Relaxed structures from a DFT study of these cases:
- HfCl4 adsorbed on bare WC(0001), ending in W
- the reaction HfCl4 → HfCl3* + Cl* on bare WC(0001), ending in W

They can include metastable forms and reference structures, such as a clean host or a free molecule. Learned potentials proposed many of the starting structures, and made any amorphous part.

A slab (C36Cl4HfW48), relaxed in r2SCAN+rVV10 with the first 36 atoms held:
89
Lattice="10.0706 0 0 -5.0353 8.7213 0 0 0 27.5" pbc="T T F"
W 0 0 6
W 5.035 0 6
W 2.518 1.454 6
W 7.553 1.454 6
W 0 2.907 6
W 5.035 2.907 6
W -2.518 4.361 6
W 2.518 4.361 6
W 0 5.814 6
W 5.035 5.814 6
W -2.518 7.268 6
W 2.518 7.268 6
C 1.678 0 7.416
C 6.714 0 7.416
C -0.839 1.454 7.416
C 4.196 1.454 7.416
C 1.678 2.907 7.416
C 6.714 2.907 7.416
C -0.839 4.361 7.416
C 4.196 4.361 7.416
C -3.357 5.814 7.416
C 1.678 5.814 7.416
C -0.839 7.268 7.416
C 4.196 7.268 7.416
W 0 0 8.833
W 5.035 0 8.833
W 2.518 1.454 8.833
W 7.553 1.454 8.833
W 0 2.907 8.833
W 5.035 2.907 8.833
W -2.518 4.361 8.833
W 2.518 4.361 8.833
W 0 5.814 8.833
W 5.035 5.814 8.833
W -2.518 7.268 8.833
W 2.518 7.268 8.833
C 1.679 0.001 10.253
C 6.715 0.003 10.257
C 4.197 1.455 10.262
C 9.226 1.452 10.256
C 1.679 2.906 10.252
C 6.714 2.907 10.264
C -0.841 4.361 10.253
C 4.199 4.358 10.256
C -3.356 5.813 10.255
C 1.681 5.813 10.252
C -0.839 7.27 10.253
C 4.196 7.268 10.253
W 10.066 0 11.662
W 2.516 1.453 11.669
W 7.549 1.458 11.684
W -0.005 2.905 11.661
W 5.039 2.907 11.682
W -2.517 4.361 11.673
W 2.521 4.357 11.665
W 0.002 5.814 11.658
W 5.037 5.816 11.667
W -2.517 7.269 11.665
W 2.52 7.27 11.664
W 0.002 8.72 11.672
C 6.721 0.006 13.119
C 4.18 1.43 13.127
C 9.214 1.453 13.108
C 1.671 2.907 13.097
C -0.827 4.362 13.086
C 4.197 4.375 13.105
C -3.36 5.818 13.106
C 1.684 5.809 13.092
C -0.839 7.265 13.096
C 4.196 7.268 13.096
C -3.361 8.717 13.097
C 6.729 2.921 13.16
W 0.013 2.908 14.432
W 0.016 5.816 14.434
W -2.534 7.271 14.446
W 2.522 7.256 14.447
W 5.039 8.711 14.44
W 7.583 1.431 14.542
W 2.454 1.454 14.473
W 5.028 2.927 14.478
W -2.463 4.422 14.495
W 2.503 4.371 14.456
W 5.024 5.816 14.459
W 0.019 8.666 14.462
Cl 4.149 1.392 16.289
Hf 6.27 3.376 16.963
Cl -1.962 4.86 17.093
Cl 7.486 1.326 17.2
Cl 4.71 4.094 18.556

A slab (C36Cl4HfW48), relaxed in r2SCAN+rVV10 with the first 36 atoms held:
89
Lattice="10.0706 0 0 -5.0353 8.7213 0 0 0 27.5" pbc="T T F"
W 0 0 6
W 5.035 0 6
W 2.518 1.454 6
W 7.553 1.454 6
W 0 2.907 6
W 5.035 2.907 6
W -2.518 4.361 6
W 2.518 4.361 6
W 0 5.814 6
W 5.035 5.814 6
W -2.518 7.268 6
W 2.518 7.268 6
C 1.678 0 7.416
C 6.714 0 7.416
C -0.839 1.454 7.416
C 4.196 1.454 7.416
C 1.678 2.907 7.416
C 6.714 2.907 7.416
C -0.839 4.361 7.416
C 4.196 4.361 7.416
C -3.357 5.814 7.416
C 1.678 5.814 7.416
C -0.839 7.268 7.416
C 4.196 7.268 7.416
W 0 0 8.833
W 5.035 0 8.833
W 2.518 1.454 8.833
W 7.553 1.454 8.833
W 0 2.907 8.833
W 5.035 2.907 8.833
W -2.518 4.361 8.833
W 2.518 4.361 8.833
W 0 5.814 8.833
W 5.035 5.814 8.833
W -2.518 7.268 8.833
W 2.518 7.268 8.833
C -0.837 1.453 10.254
C 4.198 1.454 10.255
C 1.68 2.907 10.253
C 6.71 2.909 10.257
C -0.839 4.363 10.256
C 4.195 4.36 10.255
C 1.678 5.818 10.255
C 6.714 5.812 10.254
C -0.839 7.267 10.26
C 4.192 7.266 10.254
C -3.354 8.72 10.251
C 1.679 8.72 10.26
W 5.036 0 11.674
W 2.523 1.453 11.666
W 7.554 1.455 11.662
W 0.006 2.909 11.66
W 5.032 2.914 11.674
W 2.518 4.365 11.666
W 7.549 4.362 11.67
W 0.001 5.811 11.676
W 5.029 5.813 11.665
W -2.519 7.264 11.666
W 2.514 7.273 11.68
W -5.032 8.715 11.66
C 6.721 0.013 13.133
C -0.793 1.449 13.073
C 4.201 1.482 13.111
C 1.68 2.909 13.091
C 6.676 2.93 13.116
C -0.837 4.36 13.113
C 4.193 4.355 13.109
C 1.685 5.833 13.117
C 6.708 5.803 13.096
C -0.856 7.24 13.112
C 4.179 7.266 13.107
C -3.357 8.715 13.091
W 2.482 1.456 14.448
W 7.619 1.5 14.423
W 2.501 4.37 14.445
W 5.037 5.803 14.442
W -5.01 8.701 14.439
W 5.003 0.015 14.462
W 0.025 2.902 14.461
W 4.993 2.904 14.53
W 7.545 4.367 14.467
W 0.03 5.789 14.472
W -2.584 7.253 14.467
W 2.544 7.276 14.539
Cl -0.892 7.244 16.295
Cl 8.368 2.884 16.45
Hf 6.375 0.81 16.698
Cl 5.079 2.819 17.244
Cl 2.428 7.435 17.254

A slab (C36Cl4HfW48), relaxed in r2SCAN+rVV10 with the first 36 atoms held:
89
Lattice="10.0706 0 0 -5.0353 8.7213 0 0 0 27.5" pbc="T T F"
W 0 0 6
W 5.035 0 6
W 2.518 1.454 6
W 7.553 1.454 6
W 0 2.907 6
W 5.035 2.907 6
W -2.518 4.361 6
W 2.518 4.361 6
W 0 5.814 6
W 5.035 5.814 6
W -2.518 7.268 6
W 2.518 7.268 6
C 1.678 0 7.416
C 6.714 0 7.416
C -0.839 1.454 7.416
C 4.196 1.454 7.416
C 1.678 2.907 7.416
C 6.714 2.907 7.416
C -0.839 4.361 7.416
C 4.196 4.361 7.416
C -3.357 5.814 7.416
C 1.678 5.814 7.416
C -0.839 7.268 7.416
C 4.196 7.268 7.416
W 0 0 8.833
W 5.035 0 8.833
W 2.518 1.454 8.833
W 7.553 1.454 8.833
W 0 2.907 8.833
W 5.035 2.907 8.833
W -2.518 4.361 8.833
W 2.518 4.361 8.833
W 0 5.814 8.833
W 5.035 5.814 8.833
W -2.518 7.268 8.833
W 2.518 7.268 8.833
C 1.681 -0.001 10.253
C 6.715 -0.001 10.253
C -0.839 1.453 10.25
C 4.199 1.457 10.255
C 1.682 2.91 10.252
C 6.713 2.909 10.258
C -0.844 4.361 10.253
C 4.199 4.358 10.263
C 1.678 5.814 10.256
C 6.71 5.812 10.261
C -0.842 7.268 10.252
C 4.197 7.266 10.258
W 0.003 0.001 11.664
W 5.035 0.001 11.663
W 2.523 1.455 11.663
W 7.553 1.457 11.666
W -0.001 2.908 11.658
W 5.037 2.907 11.682
W 2.52 4.359 11.672
W 7.55 4.358 11.674
W -0.004 5.815 11.665
W 5.036 5.811 11.679
W -2.519 7.266 11.67
W 2.515 7.269 11.667
C 1.684 0.007 13.098
C -0.831 1.456 13.091
C 4.205 1.455 13.108
C 1.68 2.907 13.085
C 6.71 2.908 13.127
C 4.201 4.334 13.142
C -0.837 4.359 13.091
C 1.667 5.817 13.114
C 6.717 5.799 13.13
C -0.844 7.27 13.094
C 4.177 7.298 13.103
C 1.681 8.718 13.091
W 7.572 1.42 14.442
W 2.524 1.456 14.443
W 0.023 2.915 14.431
W -0.027 5.814 14.447
W -0.005 8.701 14.442
W 0.012 0.034 14.457
W 5.053 2.862 14.541
W -2.485 4.328 14.501
W 2.475 4.351 14.465
W 5.04 5.837 14.465
W -2.522 7.298 14.462
W 2.518 7.294 14.471
Cl 3.305 5.803 16.401
Hf 5.914 4.92 16.992
Cl -1.898 4.244 17.128
Cl 4.812 2.808 17.202
Cl 5.835 6.612 18.608

A slab (C36Cl4HfW48), relaxed in r2SCAN+rVV10 with the first 36 atoms held:
89
Lattice="10.0706 0 0 -5.0353 8.7213 0 0 0 27.5" pbc="T T F"
W 0 0 6
W 5.035 0 6
W 2.518 1.454 6
W 7.553 1.454 6
W 0 2.907 6
W 5.035 2.907 6
W -2.518 4.361 6
W 2.518 4.361 6
W 0 5.814 6
W 5.035 5.814 6
W -2.518 7.268 6
W 2.518 7.268 6
C 1.678 0 7.416
C 6.714 0 7.416
C -0.839 1.454 7.416
C 4.196 1.454 7.416
C 1.678 2.907 7.416
C 6.714 2.907 7.416
C -0.839 4.361 7.416
C 4.196 4.361 7.416
C -3.357 5.814 7.416
C 1.678 5.814 7.416
C -0.839 7.268 7.416
C 4.196 7.268 7.416
W 0 0 8.833
W 5.035 0 8.833
W 2.518 1.454 8.833
W 7.553 1.454 8.833
W 0 2.907 8.833
W 5.035 2.907 8.833
W -2.518 4.361 8.833
W 2.518 4.361 8.833
W 0 5.814 8.833
W 5.035 5.814 8.833
W -2.518 7.268 8.833
W 2.518 7.268 8.833
C 1.677 0.001 10.261
C -0.839 1.454 10.254
C 4.196 1.453 10.254
C 1.677 2.909 10.254
C 6.713 2.906 10.261
C -0.839 4.362 10.256
C 4.199 4.364 10.257
C 1.679 5.814 10.256
C 6.713 5.814 10.263
C -0.839 7.266 10.256
C 4.199 7.265 10.257
C 1.676 8.72 10.254
W 10.065 0.001 11.668
W 7.55 1.448 11.663
W 2.514 1.46 11.663
W -0.002 2.912 11.666
W 5.03 2.906 11.668
W 2.52 4.365 11.662
W 7.552 4.36 11.67
W 0.006 5.814 11.671
W 5.044 5.814 11.682
W -2.518 7.269 11.67
W 2.52 7.264 11.662
W -0.002 8.717 11.666
C 1.657 0.039 13.104
C 4.195 1.449 13.096
C -0.84 1.458 13.096
C 1.672 2.922 13.097
C 6.692 2.869 13.104
C -0.817 4.382 13.114
C 4.206 4.378 13.118
C -3.345 5.814 13.143
C 1.675 5.814 13.102
C -0.817 7.247 13.114
C 4.206 7.251 13.118
C 1.673 8.707 13.097
W 2.514 4.366 14.44
W 2.514 7.263 14.44
W 10.021 0.013 14.458
W 7.581 1.385 14.462
W 2.546 1.522 14.462
W 0.005 2.91 14.451
W 4.986 2.895 14.458
W 7.577 4.309 14.453
W 0.012 5.814 14.514
W 5.019 5.814 14.541
W -2.493 7.32 14.453
W 0.005 8.719 14.451
Cl 1.663 0.077 16.287
Cl 6.698 2.829 16.287
Hf -2.435 5.815 16.694
Cl 5.248 5.814 17.197
Cl -0.095 5.814 17.338

A slab (C36Cl4HfW48), relaxed in r2SCAN+rVV10 with the first 36 atoms held:
89
Lattice="10.0706 0 0 -5.0353 8.7213 0 0 0 27.5" pbc="T T F"
W 0 0 6
W 5.035 0 6
W 2.518 1.454 6
W 7.553 1.454 6
W 0 2.907 6
W 5.035 2.907 6
W -2.518 4.361 6
W 2.518 4.361 6
W 0 5.814 6
W 5.035 5.814 6
W -2.518 7.268 6
W 2.518 7.268 6
C 1.678 0 7.416
C 6.714 0 7.416
C -0.839 1.454 7.416
C 4.196 1.454 7.416
C 1.678 2.907 7.416
C 6.714 2.907 7.416
C -0.839 4.361 7.416
C 4.196 4.361 7.416
C -3.357 5.814 7.416
C 1.678 5.814 7.416
C -0.839 7.268 7.416
C 4.196 7.268 7.416
W 0 0 8.833
W 5.035 0 8.833
W 2.518 1.454 8.833
W 7.553 1.454 8.833
W 0 2.907 8.833
W 5.035 2.907 8.833
W -2.518 4.361 8.833
W 2.518 4.361 8.833
W 0 5.814 8.833
W 5.035 5.814 8.833
W -2.518 7.268 8.833
W 2.518 7.268 8.833
C 1.678 0 10.249
C 6.715 0 10.254
C 4.196 1.453 10.254
C 9.228 1.456 10.252
C 1.679 2.912 10.255
C 6.716 2.91 10.258
C -0.841 4.361 10.255
C 4.196 4.361 10.259
C 1.68 5.811 10.254
C 6.713 5.812 10.254
C -0.839 7.267 10.253
C 4.197 7.265 10.252
W -0.001 0.001 11.659
W 2.515 1.456 11.664
W 7.553 1.457 11.671
W -0.001 2.913 11.669
W 5.036 2.91 11.667
W -2.513 4.363 11.678
W 2.521 4.361 11.681
W 0.001 5.81 11.668
W 5.036 5.813 11.671
W -2.52 7.266 11.665
W 2.517 7.264 11.668
W 0 8.717 11.665
C 1.672 0.008 13.089
C 4.177 1.419 13.086
C -0.843 1.458 13.092
C 1.679 2.918 13.111
C 6.745 2.929 13.121
C -0.847 4.367 13.115
C 4.2 4.367 13.135
C -3.347 5.805 13.113
C 1.686 5.796 13.111
C -0.837 7.266 13.089
C 4.186 7.284 13.083
C 1.678 8.712 13.113
W 10.051 0.027 14.436
W 2.483 1.443 14.447
W -0.008 2.907 14.449
W 5.036 2.868 14.42
W 0.01 5.824 14.449
W 2.519 7.247 14.447
W -2.495 7.297 14.44
W 7.565 1.431 14.47
W 2.511 4.343 14.544
W -2.501 4.396 14.542
W 5.058 5.88 14.48
W -0.019 8.704 14.47
Cl 5.842 1.462 16.429
Hf 5.051 4.26 16.782
Cl 5.002 6.673 16.989
Cl 7.48 4.234 17.197
Cl 2.678 4.072 17.288

A slab (C36Cl4HfW48), relaxed in r2SCAN+rVV10 with the first 36 atoms held:
89
Lattice="10.0706 0 0 -5.0353 8.7213 0 0 0 27.5" pbc="T T F"
W 0 0 6
W 5.035 0 6
W 2.518 1.454 6
W 7.553 1.454 6
W 0 2.907 6
W 5.035 2.907 6
W -2.518 4.361 6
W 2.518 4.361 6
W 0 5.814 6
W 5.035 5.814 6
W -2.518 7.268 6
W 2.518 7.268 6
C 1.678 0 7.416
C 6.714 0 7.416
C -0.839 1.454 7.416
C 4.196 1.454 7.416
C 1.678 2.907 7.416
C 6.714 2.907 7.416
C -0.839 4.361 7.416
C 4.196 4.361 7.416
C -3.357 5.814 7.416
C 1.678 5.814 7.416
C -0.839 7.268 7.416
C 4.196 7.268 7.416
W 0 0 8.833
W 5.035 0 8.833
W 2.518 1.454 8.833
W 7.553 1.454 8.833
W 0 2.907 8.833
W 5.035 2.907 8.833
W -2.518 4.361 8.833
W 2.518 4.361 8.833
W 0 5.814 8.833
W 5.035 5.814 8.833
W -2.518 7.268 8.833
W 2.518 7.268 8.833
C 1.679 0 10.254
C 6.714 -0.001 10.262
C -0.838 1.454 10.261
C 4.197 1.455 10.256
C 1.681 2.906 10.254
C 6.712 2.907 10.256
C -0.84 4.36 10.254
C 4.196 4.361 10.256
C 1.68 5.819 10.257
C 6.713 5.812 10.254
C -0.84 7.266 10.261
C 4.192 7.269 10.257
W 5.035 -0.001 11.67
W 2.522 1.454 11.666
W 7.554 1.454 11.67
W 0.007 2.907 11.663
W 5.032 2.912 11.671
W 2.52 4.365 11.662
W 7.55 4.357 11.666
W 0.002 5.809 11.668
W 5.03 5.814 11.662
W -2.521 7.262 11.663
W 2.513 7.275 11.682
W -5.032 8.717 11.668
C 1.683 0.002 13.096
C 6.708 0.01 13.143
C -0.795 1.454 13.104
C 4.203 1.484 13.114
C 1.693 2.909 13.097
C 6.684 2.916 13.114
C -0.843 4.358 13.096
C 4.198 4.358 13.102
C 1.688 5.832 13.118
C 6.704 5.802 13.097
C -0.862 7.23 13.104
C 4.176 7.268 13.118
W 2.524 4.36 14.44
W 5.033 5.808 14.44
W 2.517 1.46 14.451
W 7.585 1.501 14.452
W 5.029 2.918 14.513
W 0.045 2.966 14.462
W 7.548 4.364 14.451
W 0.014 5.765 14.458
W -2.591 7.259 14.463
W 2.526 7.253 14.541
W -4.999 8.684 14.458
W -0.057 8.717 14.452
Cl -0.765 1.479 16.287
Cl -0.898 7.217 16.287
Hf 6.255 0.794 16.695
Cl 2.414 7.449 17.195
Cl 5.087 2.817 17.349

A slab (C36Cl4HfW48), relaxed in r2SCAN+rVV10 with the first 36 atoms held:
89
Lattice="10.0706 0 0 -5.0353 8.7213 0 0 0 27.5" pbc="T T F"
W 0 0 6
W 5.035 0 6
W 2.518 1.454 6
W 7.553 1.454 6
W 0 2.907 6
W 5.035 2.907 6
W -2.518 4.361 6
W 2.518 4.361 6
W 0 5.814 6
W 5.035 5.814 6
W -2.518 7.268 6
W 2.518 7.268 6
C 1.679 0 7.416
C 6.714 0 7.416
C -0.839 1.454 7.416
C 4.196 1.454 7.416
C 1.679 2.907 7.416
C 6.714 2.907 7.416
C -0.839 4.361 7.416
C 4.196 4.361 7.416
C -3.357 5.814 7.416
C 1.679 5.814 7.416
C -0.839 7.268 7.416
C 4.196 7.268 7.416
W 0 0 8.833
W 5.035 0 8.833
W 2.518 1.454 8.833
W 7.553 1.454 8.833
W 0 2.907 8.833
W 5.035 2.907 8.833
W -2.518 4.361 8.833
W 2.518 4.361 8.833
W 0 5.814 8.833
W 5.035 5.814 8.833
W -2.518 7.268 8.833
W 2.518 7.268 8.833
C 1.677 0.001 10.252
C 6.713 0 10.252
C -0.837 1.455 10.255
C 4.197 1.457 10.251
C 1.679 2.907 10.253
C 6.713 2.907 10.257
C -0.837 4.359 10.255
C 4.197 4.357 10.252
C 1.677 5.813 10.252
C 6.713 5.814 10.253
C -0.84 7.268 10.252
C 4.196 7.268 10.252
W 0.001 0.003 11.67
W 5.03 0 11.666
W 2.519 1.458 11.667
W 7.554 1.454 11.667
W 0.007 2.907 11.677
W 5.039 2.907 11.678
W -2.517 4.36 11.668
W 2.52 4.356 11.667
W 0.001 5.812 11.67
W 5.031 5.814 11.667
W -2.52 7.271 11.663
W 2.516 7.264 11.662
C 1.676 0.001 13.09
C -0.804 1.47 13.113
C 4.201 1.467 13.106
C 1.676 2.907 13.112
C 6.717 2.907 13.127
C -0.805 4.344 13.115
C 4.201 4.347 13.107
C 1.678 5.814 13.091
C 6.693 5.843 13.081
C -0.844 7.277 13.106
C 4.191 7.258 13.106
C 1.657 8.692 13.078
W 5.019 0.02 14.45
W 2.518 1.444 14.446
W 7.563 1.394 14.436
W -2.508 4.417 14.441
W 2.518 4.371 14.446
W 0.028 2.907 14.539
W 5.038 2.907 14.539
W 0.015 5.847 14.465
W 5.018 5.795 14.451
W 2.501 7.25 14.462
W -2.534 7.286 14.463
W 5.05 8.69 14.465
Cl -1.69 5.807 16.443
Cl 8.372 0.023 16.453
Hf 7.538 2.891 16.701
Cl -0.111 2.913 17.17
Cl 5.209 2.899 17.329
